Relaxed point defects in Ba2In2Si3O10S (Pca21)

Each is one defect in a periodic cell, named by the atoms that it adds and removes. Nearby atoms may have rearranged, and its site needn't be the most stable one. Unless it was free, the lattice is the bulk crystal's, which may come from another functional.

Ba in place of one S atom (Ba17In16O80S7Si24, charge +3, atomic moments summing to 0.7 μB), relaxed in r2SCAN:
144
Lattice="0 5.3066 -8.8117 0 -5.3066 -8.8117 -23.1236 0 0" pbc="T T T"
S -3.551 -0.01 -16.185
S -15.086 0.051 -16.106
Ba -17.78 0.918 -15.033
O -9.11 0.407 -14.782
Ba -6.397 -0.744 -14.589
O -20.411 -0.465 -14.312
O -0.388 1.233 -14.186
O -11.847 -1.188 -14.019
O -8.886 -2.404 -13.611
O -20.306 2.335 -13.59
Ba -2.267 -0.662 -13.249
Ba -13.62 0.743 -13.228
In -21.859 0.783 -13.141
In -10.04 -0.614 -13.036
O -16.425 -0.302 -12.759
O -4.681 0.419 -12.813
Si -4.677 2.015 -12.776
Si -16.307 -1.915 -12.666
O -6.141 -2.57 -12.517
O -6.073 2.766 -12.443
O -17.776 -2.505 -12.254
O -11.222 0.931 -12.252
O -17.727 2.44 -12.292
O -22.487 -0.939 -12.226
Ba -18.784 0.016 -11.892
In -8.043 -2.89 -11.672
S -7.994 -0.013 -11.693
In -8.021 2.421 -11.668
In -19.642 3.089 -11.588
O -3.804 -2.836 -11.45
O -3.644 2.499 -11.544
O -15.257 2.789 -11.496
O -1.283 -2.495 -11.382
O -15.286 -2.316 -11.433
O -1.072 2.328 -11.35
In -19.913 -2.76 -11.335
O -12.725 -2.546 -11.315
O -12.708 2.761 -11.279
O -10.088 -2.162 -11.183
O -21.551 2.011 -11.238
O -10.076 3.136 -11.189
O -21.975 -3.356 -11.109
Si -11.252 -3.295 -11.079
Si -11.241 2.007 -11.051
Si -22.814 3.153 -11.102
Si -22.893 -1.975 -11.037
Si -2.492 -3.254 -10.566
Si -2.461 1.939 -10.557
Si -13.975 -1.944 -10.484
Si -14.013 3.332 -10.521
O -2.488 0.349 -10.358
Ba -5.233 -0.75 -10.161
O -13.918 -0.355 -10.247
Ba -16.281 0.796 -9.862
O -7.432 -2.534 -9.691
O -7.422 2.777 -9.682
O -22.812 3.854 -9.653
O -11.27 -3.998 -9.62
O -22.84 -1.246 -9.59
O -11.234 1.336 -9.577
O -19.083 2.426 -9.643
O -19.152 -3.16 -9.384
O -14.249 -2.874 -9.175
O -2.676 -2.425 -9.186
O -18.538 -0.567 -9.164
O -14.273 2.461 -9.158
O -2.631 2.863 -9.235
Ba -21.05 -4.966 -8.773
Ba -9.362 -0.691 -8.82
Ba -9.366 4.622 -8.827
Ba -21.075 0.632 -8.652
In -1.528 4.669 -8.723
In -12.994 -4.621 -8.643
In -1.516 -0.602 -8.612
Si -18.438 -2.02 -8.48
In -12.921 0.753 -8.517
O -6.862 -4.88 -8.388
Si -6.866 -3.284 -8.358
O -6.867 0.431 -8.366
O -18.382 4.779 -8.436
Si -6.864 2.027 -8.347
Si -18.449 3.19 -8.318
O -16.959 -2.596 -8.128
O -0.311 -4.382 -8.023
O -5.473 -2.526 -7.998
O -5.457 2.773 -8.004
O -11.914 -0.907 -7.853
O -17.058 2.456 -7.911
O -11.925 4.393 -7.901
O -0.309 1.008 -7.833
In -3.534 -2.879 -7.275
S -3.537 -0.014 -7.269
In -3.535 2.432 -7.253
In -15.01 -2.322 -7.225
In -15.071 2.934 -7.156
O -7.898 -2.789 -7.141
S -15.081 0.099 -7.131
O -7.896 2.529 -7.13
O -19.492 2.826 -7.054
O -19.221 -2.089 -6.996
O -21.795 -2.759 -6.918
O -10.443 -2.758 -6.876
O -1.347 -2.125 -6.869
O -10.447 2.563 -6.889
Si -0.259 -3.318 -6.817
O -1.508 3.181 -6.783
O -13.054 -3.066 -6.722
O -13.05 2.254 -6.722
O -22.024 2.958 -6.721
Si -11.841 -1.947 -6.623
Si -0.333 2.078 -6.617
Si -11.842 3.386 -6.645
Si -9.096 -3.302 -6.137
Si -20.606 -2.001 -6.096
Si -9.107 2.012 -6.139
O -9.122 0.414 -5.977
O -20.843 -0.43 -5.889
Si -20.636 3.275 -5.936
Ba -6.4 -0.747 -5.775
Ba -17.925 0.851 -5.594
O -15.809 -2.735 -5.272
O -4.04 -2.552 -5.274
O -11.847 -1.238 -5.171
O -0.373 1.33 -5.178
O -15.773 2.616 -5.171
O -4.046 2.76 -5.234
O -8.853 -2.407 -4.802
O -20.421 2.245 -4.711
Ba -2.234 -0.687 -4.418
Ba -13.644 0.682 -4.331
In -10.038 -0.623 -4.226
In -21.811 0.604 -4.216
O -4.69 0.402 -4.001
Si -4.722 1.999 -3.956
Si -16.329 -2.062 -3.882
O -16.408 -0.466 -3.865
O -22.688 -1.148 -3.54
O -11.214 0.949 -3.48
S -8.003 -0.02 -2.882
S -19.548 0.086 -2.919
O -2.299 0.454 -1.666
O -14.039 -0.377 -1.56
Ba -5.237 -0.754 -1.386
Ba -16.648 0.755 -1.345

Ba in place of one S atom (Ba17In16O80S7Si24, charge +1, atomic moments summing to 0.7 μB), loosely relaxed in r2SCAN:
144
Lattice="0 5.3066 -8.8117 0 -5.3066 -8.8117 -23.1236 0 0" pbc="T T T"
S -3.605 -0.052 -16.102
S -15.116 0.108 -16.145
Ba -17.887 0.907 -14.996
O -20.483 -0.524 -14.866
O -9.08 0.4 -14.748
Ba -6.38 -0.743 -14.562
O -0.195 1.21 -14.05
O -11.821 -1.178 -13.993
O -8.932 -2.415 -13.566
Ba -2.231 -0.598 -13.269
Ba -13.648 0.779 -13.244
In -21.63 0.397 -13.08
In -10.034 -0.609 -12.997
O -16.237 -0.24 -12.828
O -6.227 -2.658 -12.663
Si -16.21 -1.854 -12.71
O -4.737 0.411 -12.73
Si -4.693 2.005 -12.707
O -22.934 -1.162 -12.451
O -17.73 2.56 -12.51
O -17.684 -2.423 -12.386
O -6.077 2.773 -12.349
O -11.212 0.935 -12.229
In -8.042 -2.909 -11.651
S -7.984 -0.018 -11.664
In -19.662 3.178 -11.696
Ba -18.502 0.161 -11.618
In -8.025 2.419 -11.62
In -20.186 -2.363 -11.525
O -3.625 2.494 -11.52
O -1.521 -2.712 -11.431
O -15.253 -2.248 -11.405
O -15.299 2.841 -11.436
O -4.068 -2.956 -11.287
O -12.692 -2.536 -11.3
O -12.72 2.759 -11.279
O -22.107 -3.433 -11.246
Si 0.001 -2.138 -11.181
O -1.054 2.386 -11.239
O -10.084 3.146 -11.181
Si -11.235 -3.299 -11.052
O -10.065 -2.168 -11.133
Si -11.252 2.016 -11.037
O -21.482 2.291 -10.973
Si -22.804 3.277 -11.041
Si -2.684 -3.362 -10.501
Si -13.936 -1.906 -10.472
Si -2.445 1.945 -10.507
Si -14.015 3.369 -10.513
O -2.52 0.348 -10.348
O -13.819 -0.322 -10.224
Ba -5.196 -0.723 -10.088
O -18.743 2.401 -9.851
O -7.383 -2.54 -9.685
O -23.005 -1.378 -9.747
Ba -16.143 0.829 -9.701
O -11.257 -4.007 -9.597
O -19.084 -2.999 -9.565
O -11.209 1.363 -9.556
O -7.442 2.752 -9.621
O -22.921 4.076 -9.641
O -14.202 -2.825 -9.162
O -2.71 2.844 -9.182
O -2.763 -2.472 -9.147
O -14.201 2.522 -9.124
O -18.417 -0.455 -8.96
Ba -21.053 -4.765 -8.837
Ba -9.336 -0.703 -8.797
Ba -21.119 0.575 -8.841
Ba -9.364 4.623 -8.795
In -13.012 -4.605 -8.634
In -1.555 -0.696 -8.642
In -1.549 4.651 -8.629
Si -18.424 -1.995 -8.492
In -12.876 0.77 -8.463
O -18.398 4.759 -8.482
O -6.868 -4.892 -8.376
Si -18.379 3.161 -8.437
Si -6.846 -3.297 -8.34
O -6.881 0.419 -8.311
Si -6.868 2.015 -8.286
O -16.96 -2.617 -8.093
O -0.389 0.915 -7.963
O -0.353 -4.409 -7.894
O -5.464 -2.553 -7.938
O -16.987 2.515 -7.857
O -5.46 2.743 -7.934
O -11.902 4.436 -7.859
O -11.834 -0.884 -7.814
O -19.517 2.622 -7.335
In -3.513 -2.926 -7.196
In -15.024 -2.341 -7.222
S -3.558 -0.058 -7.246
In -3.524 2.385 -7.184
O -7.901 -2.798 -7.141
O -19.287 -2.195 -7.082
S -14.975 0.087 -7.071
O -7.886 2.527 -7.067
In -15.022 3.008 -7.135
O -21.868 -2.644 -6.955
O -22.033 2.745 -6.965
O -10.427 2.583 -6.882
O -10.426 -2.774 -6.843
O -1.414 -2.222 -6.757
O -1.5 3.109 -6.799
Si -0.234 -3.358 -6.677
O -13.024 -3.06 -6.737
Si -0.346 1.959 -6.72
O -13.011 2.273 -6.708
Si -11.822 -1.95 -6.603
Si -11.821 3.408 -6.623
Si -20.644 3.187 -6.246
Si -9.078 -3.311 -6.114
Si -20.625 -1.967 -6.134
Si -9.114 2.011 -6.102
O -20.78 -0.375 -5.985
O -9.132 0.413 -5.947
Ba -6.382 -0.786 -5.743
Ba -17.972 0.925 -5.569
O -0.364 1.196 -5.297
O -15.642 -2.699 -5.235
O -4.1 -2.578 -5.227
O -15.573 2.64 -5.151
O -11.829 -1.256 -5.143
O -3.98 2.714 -5.133
O -20.438 2.287 -4.918
O -20.312 -2.858 -4.811
O -8.823 -2.416 -4.781
Ba -2.183 -0.705 -4.39
In -21.756 0.598 -4.289
Ba -13.673 0.698 -4.292
In -10.034 -0.631 -4.199
O -4.712 0.345 -4.006
Si -16.292 -2.001 -3.914
O -16.315 -0.399 -3.903
Si -4.772 1.94 -3.935
O -22.746 -1.076 -3.53
O -11.189 0.956 -3.459
S -19.574 0.222 -2.905
S -8.003 -0.041 -2.84
O -13.987 -0.34 -1.571
O -2.526 0.354 -1.543
Ba -16.804 0.846 -1.424
Ba -5.186 -0.786 -1.342

Ba in place of one In atom (Ba17In15O80S8Si24, charge -1), loosely relaxed in r2SCAN:
144
Lattice="0 5.3066 -8.8117 0 -5.3066 -8.8117 -23.1236 0 0" pbc="T T T"
S -3.661 -0.036 -16.127
S -15.129 0.058 -16.071
O -20.551 -0.441 -14.964
O -9.127 0.38 -14.734
Ba -6.421 -0.729 -14.543
Ba -18.039 0.69 -14.487
O -1.112 1.387 -14.146
O -11.781 -1.314 -14.007
O -8.82 -2.438 -13.55
Ba -2.326 -0.754 -13.312
Ba -13.678 0.619 -13.217
In -10.066 -0.663 -12.995
Ba -21.956 0.851 -13.031
O -16.169 -0.348 -12.779
O -4.739 0.442 -12.764
Si -4.689 2.038 -12.758
O -17.66 -2.636 -12.72
Si -16.198 -1.945 -12.742
O -17.547 2.555 -12.549
O -23.081 -1.237 -12.345
O -11.201 0.933 -12.278
O -6.025 -2.593 -12.158
O -6.039 2.762 -12.193
O -3.448 -2.841 -11.773
In -19.509 -2.362 -11.694
S -7.98 -0.051 -11.684
O -3.468 2.548 -11.724
In -19.433 2.948 -11.679
In -8.066 -2.901 -11.587
S -19.423 0.052 -11.55
In -8.057 2.406 -11.59
O -12.834 -2.635 -11.3
O -15.441 -2.412 -11.324
O -12.771 2.715 -11.304
O -15.354 2.921 -11.28
O -10.178 -2.164 -11.201
O -0.913 2.453 -11.202
O -10.141 3.141 -11.179
Si -11.339 -3.317 -11.068
O -21.506 -3.07 -11.147
Si -11.301 1.99 -11.065
O -0.95 -3.229 -11.02
Si -22.85 -2.128 -11.049
Si -22.733 3.463 -10.967
O -21.412 2.517 -10.918
Si -2.475 -3.41 -10.559
Si -2.368 2.013 -10.606
Si -14.093 -2 -10.469
O -2.481 0.416 -10.438
Si -14.01 3.336 -10.441
O -13.956 -0.405 -10.333
Ba -5.143 -0.74 -10.183
Ba -16.696 0.712 -10.133
O -18.638 -2.73 -9.753
O -22.858 -1.275 -9.658
O -18.647 2.58 -9.749
O -11.304 -3.995 -9.599
O -11.291 1.284 -9.609
O -22.918 4.239 -9.573
O -7.747 -2.656 -9.538
O -7.729 2.663 -9.54
O -2.836 -2.399 -9.334
O -2.703 2.896 -9.282
O -14.314 -2.872 -9.113
O -14.185 2.455 -9.091
Ba -20.954 -4.628 -8.804
Ba -9.424 -0.63 -8.829
Ba -20.922 0.684 -8.819
Ba -9.437 4.688 -8.837
In -1.52 -0.621 -8.738
In -13.036 -4.633 -8.564
In -13.031 0.634 -8.59
In -1.575 4.712 -8.618
O -6.904 -4.96 -8.36
O -6.889 0.343 -8.388
Si -6.912 -3.362 -8.332
Si -18.443 -1.995 -8.311
O -18.381 -0.398 -8.3
Si -6.89 1.942 -8.347
O -5.451 2.676 -8.268
Si -18.339 3.264 -8.309
O -18.389 4.861 -8.315
O -5.483 -2.611 -8.231
O -0.375 0.949 -7.966
O -0.395 -4.298 -7.914
O -11.868 -0.945 -7.879
O -11.887 4.376 -7.855
O -16.986 2.555 -7.739
O -17.19 -2.725 -7.552
O -19.846 -2.422 -7.482
In -3.598 -2.878 -7.329
S -15.097 0.014 -7.27
S -3.624 -0.021 -7.335
In -3.578 2.396 -7.334
O -19.52 2.661 -7.283
In -15.102 -2.441 -7.139
In -14.996 2.899 -7.143
O -1.575 -2.028 -7.004
O -7.711 -2.9 -6.941
O -10.301 -2.723 -6.916
O -7.68 2.392 -6.943
O -10.275 2.617 -6.922
O -22.047 2.78 -6.916
O -12.94 -3.159 -6.786
O -12.909 2.135 -6.754
O -1.557 3.066 -6.794
Si -0.559 -3.271 -6.684
Si -11.784 -2.01 -6.673
Si -0.336 1.961 -6.707
Si -11.768 3.302 -6.658
O -22.175 -2.643 -6.428
Si -20.718 -1.941 -6.157
Si -20.651 3.281 -6.235
Si -9.045 -3.33 -6.077
O -20.781 -0.334 -6.059
Si -9.027 1.982 -6.086
O -9.136 0.388 -5.935
Ba -6.396 -0.729 -5.759
Ba -17.948 0.716 -5.761
O -4.333 -2.543 -5.365
O -4.382 2.733 -5.378
O -0.313 1.212 -5.269
O -11.788 -1.315 -5.212
O -15.257 -2.592 -5.058
O -15.318 2.635 -5.096
O -20.051 -2.69 -4.901
O -20.419 2.437 -4.858
O -8.842 -2.442 -4.732
Ba -2.128 -0.751 -4.498
Ba -13.696 0.57 -4.408
In -21.631 0.693 -4.256
In -10.073 -0.658 -4.195
O -4.702 0.388 -4.001
Si -4.701 1.983 -3.962
Si -16.157 -1.95 -3.864
O -16.236 -0.35 -3.895
O -22.767 -0.899 -3.469
O -11.229 0.916 -3.455
S -7.992 -0.04 -2.89
S -19.531 0.101 -2.898
O -13.917 -0.373 -1.492
O -2.696 0.324 -1.511
Ba -5.193 -0.758 -1.381
Ba -16.723 0.688 -1.3

Si in place of one O atom (Ba16In16O79S8Si25, charge +2), loosely relaxed in r2SCAN:
144
Lattice="0 5.3066 -8.8117 0 -5.3066 -8.8117 -23.1236 0 0" pbc="T T T"
S -3.628 0.028 -16.16
S -15.059 -0.039 -16.051
O -20.712 -0.309 -14.794
O -9.119 0.386 -14.77
Ba -6.445 -0.715 -14.58
Ba -17.734 0.646 -14.624
O -11.807 -1.298 -14.039
O -0.234 1.357 -14.047
O -8.84 -2.43 -13.582
Ba -2.266 -0.676 -13.312
Ba -13.672 0.559 -13.188
In -10.07 -0.655 -13.03
In -21.719 0.618 -13.022
O -4.694 0.454 -12.837
Si -4.735 2.049 -12.806
O -16.3 -0.466 -12.675
O -17.727 2.553 -12.669
Si -16.257 -2.063 -12.63
O -17.691 -2.829 -12.383
O -6.057 -2.542 -12.275
O -22.809 -1.004 -12.35
O -11.236 0.907 -12.275
O -6.103 2.763 -12.316
S -19.531 0.085 -11.879
O -3.522 -2.749 -11.69
S -8.002 -0.033 -11.712
O -3.587 2.571 -11.699
In -8.071 -2.899 -11.627
In -8.101 2.404 -11.633
In -19.52 -2.369 -11.536
In -19.374 2.571 -11.437
O -1.068 2.653 -11.359
O -12.788 -2.621 -11.32
O -15.381 -2.488 -11.287
O -12.846 2.654 -11.307
O -15.455 2.797 -11.336
O -0.979 -2.875 -11.23
O -10.148 -2.177 -11.201
O -10.187 3.14 -11.209
Si -11.301 -3.333 -11.095
O -21.547 -2.956 -11.071
Si -11.336 1.981 -11.074
Si -22.813 -1.895 -10.996
O -21.627 1.932 -11.007
Si -22.709 3.166 -10.892
Si -2.425 -3.293 -10.593
Si -2.441 2.063 -10.645
O -2.402 0.465 -10.489
Si -14.11 3.245 -10.465
Si -14.03 -2.042 -10.449
O -13.981 -0.446 -10.279
Ba -5.238 -0.736 -10.221
Ba -16.562 0.586 -9.988
O -11.295 -4.054 -9.644
O -19.002 -2.859 -9.562
O -7.614 -2.565 -9.612
O -22.867 -1.103 -9.613
O -11.313 1.295 -9.607
O -7.65 2.718 -9.616
O -18.718 2.335 -9.526
O -22.815 3.986 -9.512
O -2.677 -2.374 -9.277
O -2.724 2.931 -9.31
O -14.232 -2.95 -9.116
O -14.329 2.355 -9.116
Ba -9.427 -0.645 -8.844
Ba -9.415 4.658 -8.835
Ba -20.942 -4.661 -8.679
In -1.56 -0.53 -8.699
Ba -20.919 0.65 -8.712
In -1.565 4.729 -8.689
In -12.999 -4.704 -8.606
In -13.014 0.635 -8.569
O -6.871 -4.904 -8.407
Si -6.877 -3.307 -8.365
O -6.873 0.389 -8.404
Si -6.902 1.985 -8.372
O -18.38 4.811 -8.377
O -18.398 -0.532 -8.34
O -5.447 -2.55 -8.2
Si -18.39 -2.118 -8.227
O -5.474 2.746 -8.223
Si -18.36 3.227 -8.207
O -0.35 -4.357 -7.909
O -16.992 -2.851 -7.867
O -11.912 -0.984 -7.895
O -0.365 1.037 -7.94
O -11.896 4.306 -7.911
O -17.047 2.527 -7.586
In -3.568 -2.852 -7.329
S -3.57 0.023 -7.343
In -3.615 2.478 -7.348
In -14.983 -2.46 -7.157
S -15.107 -0.023 -7.204
O -19.597 2.825 -7.156
In -15.008 2.835 -7.092
O -7.741 -2.861 -7.007
O -21.992 -2.477 -7.007
O -7.749 2.442 -7.011
O -1.574 3.279 -6.954
O -10.327 -2.735 -6.942
O -19.422 -2.591 -6.941
O -10.335 2.555 -6.923
O -1.513 -2.177 -6.782
Si -0.479 2.104 -6.752
Si -0.308 -3.274 -6.718
O -12.948 -3.194 -6.749
Si -11.795 -2.027 -6.67
O -12.963 2.124 -6.748
Si -11.794 3.282 -6.671
O -22.102 2.781 -6.635
Si -20.708 -1.811 -6.269
O -20.568 -0.238 -6.281
Si -9.052 -3.324 -6.119
Si -9.051 1.977 -6.108
Si -20.698 3.392 -6.094
O -9.108 0.38 -5.953
Ba -6.449 -0.718 -5.772
Ba -17.927 0.695 -5.71
O -4.261 -2.491 -5.36
O -4.249 2.809 -5.358
O -0.788 1.474 -5.28
O -11.811 -1.311 -5.22
O -15.495 -2.776 -5.139
O -15.538 2.508 -5.072
O -8.86 -2.432 -4.774
O -20.91 -2.236 -4.653
O -20.405 2.576 -4.707
Ba -2.335 -0.692 -4.472
Ba -13.682 0.55 -4.36
In -22.106 1.355 -4.273
In -10.074 -0.659 -4.222
O -4.679 0.455 -4.021
Si -4.694 2.053 -3.978
Si -16.261 -2.037 -3.908
O -16.299 -0.44 -3.906
Si -21.535 -0.96 -3.661
O -11.223 0.928 -3.507
S -8.007 -0.033 -2.895
S -19.724 -0.291 -2.699
O -2.467 0.413 -1.622
O -14.038 -0.463 -1.501
Ba -5.249 -0.734 -1.407
Ba -16.623 0.664 -1.26

Si in place of one O atom (Ba16In16O79S8Si25, charge +4), loosely relaxed in r2SCAN:
144
Lattice="0 5.3066 -8.8117 0 -5.3066 -8.8117 -23.1236 0 0" pbc="T T T"
S -15.112 0.027 -16.091
S -3.42 -0.035 -16.072
O -20.696 -0.438 -14.758
O -9.099 0.416 -14.754
Ba -17.794 0.753 -14.552
Ba -6.523 -0.715 -14.515
O -11.839 -1.281 -14.048
O -0.222 1.209 -13.997
O -8.845 -2.376 -13.616
O -20.383 2.376 -13.649
Ba -2.234 -0.615 -13.173
Ba -13.666 0.674 -13.244
In -10.112 -0.638 -13.047
In -21.592 0.559 -12.979
Si -16.225 -1.993 -12.79
O -16.215 -0.398 -12.784
O -17.7 -2.687 -12.676
O -4.688 0.445 -12.746
Si -4.723 2.036 -12.719
O -6.126 2.78 -12.467
O -17.653 2.535 -12.431
O -6.128 -2.504 -12.348
O -22.798 -0.985 -12.27
O -11.2 0.976 -12.343
In -8.137 -2.897 -11.654
In -19.46 -2.369 -11.67
S -8.041 -0.002 -11.686
S -19.532 0.057 -11.689
In -8.098 2.428 -11.65
In -19.54 2.87 -11.675
O -3.694 -2.764 -11.455
O -15.379 -2.495 -11.449
O -3.749 2.597 -11.439
O -15.297 2.825 -11.435
O -12.793 -2.589 -11.329
O -1.173 2.576 -11.324
O -12.728 2.756 -11.336
O -1.119 -2.799 -11.24
O -10.155 -2.149 -11.211
O -21.643 2.248 -11.208
O -10.11 3.146 -11.178
Si -11.319 -3.303 -11.091
Si -11.281 1.997 -11.099
Si -22.853 3.334 -11.087
O -21.614 -3.046 -10.972
Si -22.842 -1.952 -10.992
Si -2.486 -3.315 -10.505
Si -14.084 -2.011 -10.529
O -2.528 0.448 -10.478
Si -2.499 2.064 -10.522
Si -14.013 3.315 -10.52
O -14.039 -0.414 -10.367
Ba -5.41 -0.731 -10.233
Ba -16.587 0.729 -10.153
O -18.818 -2.844 -9.76
O -7.556 -2.56 -9.661
O -11.282 1.263 -9.657
O -7.448 2.763 -9.66
O -11.297 -4.005 -9.633
O -22.909 -1.163 -9.576
O -19.063 2.63 -9.625
O -22.866 4.074 -9.635
O -14.335 -2.91 -9.192
O -14.244 2.4 -9.194
O -2.607 -2.526 -9.074
O -2.52 2.814 -9.085
Ba -20.772 -4.825 -8.864
In -1.67 -0.603 -8.905
Ba -20.773 0.739 -8.945
Ba -9.47 -0.66 -8.834
Ba -9.467 4.659 -8.838
In -13.021 0.641 -8.651
In -1.466 4.824 -8.693
In -13.031 -4.637 -8.623
Si -18.448 -2.08 -8.364
O -18.531 -0.484 -8.365
O -6.864 -4.871 -8.321
Si -6.943 -3.278 -8.343
O -6.854 0.41 -8.35
Si -6.86 2.005 -8.344
Si -18.381 3.272 -8.281
O -18.387 4.867 -8.281
O -5.523 -2.497 -8.102
O -5.406 2.718 -8.091
O -16.997 2.506 -7.979
O -0.242 -4.172 -7.919
O -11.918 -0.953 -7.923
O -11.921 4.371 -7.912
O -17.113 -2.76 -7.781
O -0.169 0.633 -7.644
O -19.712 -2.654 -7.376
In -3.747 -2.941 -7.255
S -15.094 0.008 -7.311
In -15.06 -2.415 -7.211
S -3.326 -0.12 -7.188
In -3.586 2.381 -7.208
In -14.995 2.905 -7.247
O -7.861 -2.777 -7.064
O -7.791 2.503 -7.062
O -19.424 2.743 -7.043
O -10.415 -2.759 -6.917
O -10.362 2.596 -6.948
O -21.977 2.728 -6.889
O -13.03 -3.125 -6.79
O -12.982 2.159 -6.795
Si -11.855 -1.986 -6.687
Si -11.83 3.319 -6.692
Si -23.014 -3.372 -6.579
Si -0.246 1.997 -6.622
O -1.516 2.902 -6.553
O -0.663 -1.781 -6.503
Si -22.9 -0.433 -6.396
Si -20.877 -2.442 -6.284
O -21.318 -0.781 -6.317
Si -9.115 -3.295 -6.115
Si -9.081 2.023 -6.137
Si -20.633 3.276 -6.079
O -9.112 0.428 -5.953
Ba -17.685 0.74 -5.818
Ba -6.574 -0.684 -5.725
O -0.078 0.859 -5.339
O -15.614 -2.745 -5.208
O -3.99 -2.578 -5.216
O -11.852 -1.263 -5.241
O -15.554 2.55 -5.248
O -4.111 2.764 -5.221
O -8.875 -2.378 -4.791
O -20.586 2.408 -4.704
Ba -13.673 0.647 -4.428
In -10.118 -0.638 -4.231
Ba -2.42 -0.7 -4.145
Si -16.236 -2.006 -3.904
O -16.268 -0.409 -3.92
O -4.743 0.458 -3.926
Si -4.743 2.056 -3.889
In -21.63 0.771 -3.711
O -22.83 -0.886 -3.494
O -11.22 0.956 -3.503
S -19.466 0.013 -3.026
S -8.032 -0.015 -2.883
O -2.478 0.389 -1.578
O -13.996 -0.397 -1.533
Ba -5.391 -0.725 -1.342
Ba -16.578 0.687 -1.284

Si in place of one O atom (Ba16In16O79S8Si25, charge -2), relaxed in r2SCAN:
144
Lattice="0 5.3066 -8.8117 0 -5.3066 -8.8117 -23.1236 0 0" pbc="T T T"
S -15.084 0.075 -16.078
S -3.637 -0.049 -16.045
O -20.733 -0.451 -14.805
O -9.141 0.394 -14.739
Ba -6.396 -0.796 -14.527
Ba -18.007 0.683 -14.528
O -0.32 1.059 -14.183
O -11.799 -1.313 -13.983
O -8.822 -2.439 -13.564
Ba -2.116 -0.749 -13.219
Ba -13.685 0.67 -13.237
O -17.625 -2.37 -13.028
In -10.07 -0.659 -13
In -21.661 0.698 -13.035
Si -16.134 -1.811 -12.815
O -4.733 0.34 -12.799
O -16.103 -0.213 -12.695
Si -4.8 1.935 -12.739
O -6.263 2.632 -12.617
O -17.672 2.775 -12.584
O -22.792 -1.019 -12.337
O -11.19 0.945 -12.279
O -6.068 -2.593 -12.177
In -19.603 3.24 -11.802
In -19.334 -2.336 -11.718
S -8.009 -0.062 -11.651
S -19.62 0.098 -11.675
In -8.074 -2.907 -11.573
O -3.547 -2.81 -11.589
In -8.106 2.385 -11.63
O -15.378 -2.413 -11.437
O -12.785 -2.584 -11.282
O -4.064 2.369 -11.312
O -1.513 2.648 -11.33
O -12.784 2.714 -11.334
O -15.396 2.991 -11.324
O -10.139 -2.171 -11.17
Si -11.32 -3.308 -11.052
O -1.018 -2.867 -11.146
Si -11.315 1.997 -11.065
O -10.147 3.149 -11.145
O -21.5 -2.934 -11.008
Si -22.782 -1.914 -11.001
O -22.327 1.433 -10.919
Si -23.01 2.893 -10.875
Si -2.417 -3.348 -10.497
Si -14.091 -1.96 -10.51
Si -2.704 1.962 -10.474
Si -14.032 3.367 -10.499
O -13.969 -0.367 -10.361
O -2.577 0.372 -10.291
Ba -16.857 0.805 -10.201
Ba -5.152 -0.81 -10.135
Ba -16.592 -4.561 -10.025
O -18.069 -2.313 -9.991
O -18.915 2.699 -9.766
O -11.281 -4.003 -9.591
O -7.576 -2.587 -9.551
O -22.901 -1.177 -9.577
O -11.298 1.295 -9.609
O -7.505 2.736 -9.646
O -23.042 3.649 -9.428
O -2.771 -2.436 -9.193
O -14.304 -2.828 -9.15
O -14.208 2.49 -9.149
O -2.882 2.852 -9.131
Ba -21.015 -4.816 -8.894
Ba -9.416 -0.65 -8.8
Ba -9.419 4.643 -8.804
Ba -20.975 0.648 -8.746
In -13.04 -4.609 -8.581
In -1.526 -0.678 -8.591
In -13.064 0.669 -8.619
In -1.581 4.57 -8.589
Si -18.256 -1.901 -8.436
O -6.88 0.39 -8.382
O -6.915 -4.915 -8.305
Si -6.892 -3.318 -8.265
O -18.301 -0.309 -8.284
Si -6.876 1.985 -8.34
Si -18.44 3.329 -8.342
O -18.421 4.926 -8.279
O -0.447 -4.402 -8.044
O -5.464 -2.595 -8.005
O -5.481 2.732 -8.023
O -19.664 -2.573 -7.866
O -11.877 -0.897 -7.887
O -17.047 2.596 -7.903
O -11.86 4.439 -7.821
O -0.441 0.82 -7.684
O -17.088 -2.69 -7.595
S -15.113 0.094 -7.291
In -3.519 -2.934 -7.185
S -3.617 -0.104 -7.21
In -3.585 2.329 -7.185
O -19.561 2.771 -7.22
In -15.074 2.915 -7.231
O -22.022 -2.66 -7.067
In -15.078 -2.364 -7.145
O -7.832 2.464 -7.062
O -7.813 -2.824 -6.967
O -10.375 -2.727 -6.925
O -10.356 2.585 -6.895
Si -0.306 -3.416 -6.76
O -12.988 -3.091 -6.79
O -1.495 -2.265 -6.78
O -12.958 2.185 -6.806
O -22.083 2.702 -6.826
O -1.589 3.089 -6.763
Si -11.823 -1.956 -6.675
Si -0.397 1.964 -6.56
Si -11.816 3.331 -6.65
Si -20.567 -2.149 -6.497
O -20.398 -0.578 -6.29
Si -9.112 -3.314 -6.084
Si -9.075 1.989 -6.098
Si -20.722 3.273 -6.147
O -9.113 0.393 -5.933
Ba -18.062 0.72 -5.782
Ba -6.361 -0.758 -5.719
O -20.105 -3.167 -5.325
O -4.299 2.71 -5.254
O -11.815 -1.252 -5.22
O -15.182 2.858 -5.161
O -15.365 -2.611 -5.088
O -4.05 -2.585 -5.144
O -0.49 1.429 -5.043
O -20.443 2.41 -4.8
O -8.964 -2.436 -4.732
Ba -2.073 -0.706 -4.389
Ba -13.71 0.725 -4.436
In -10.09 -0.634 -4.194
O -16.145 -0.262 -3.98
Si -16.206 -1.859 -3.91
O -4.704 0.38 -3.881
In -21.728 0.935 -3.924
Si -4.701 1.977 -3.86
Si -21.993 -1.515 -3.836
O -11.217 0.947 -3.457
S -8.002 -0.042 -2.865
S -19.149 0.458 -2.751
O -13.881 -0.348 -1.53
O -2.518 0.361 -1.522
Ba -5.181 -0.729 -1.265
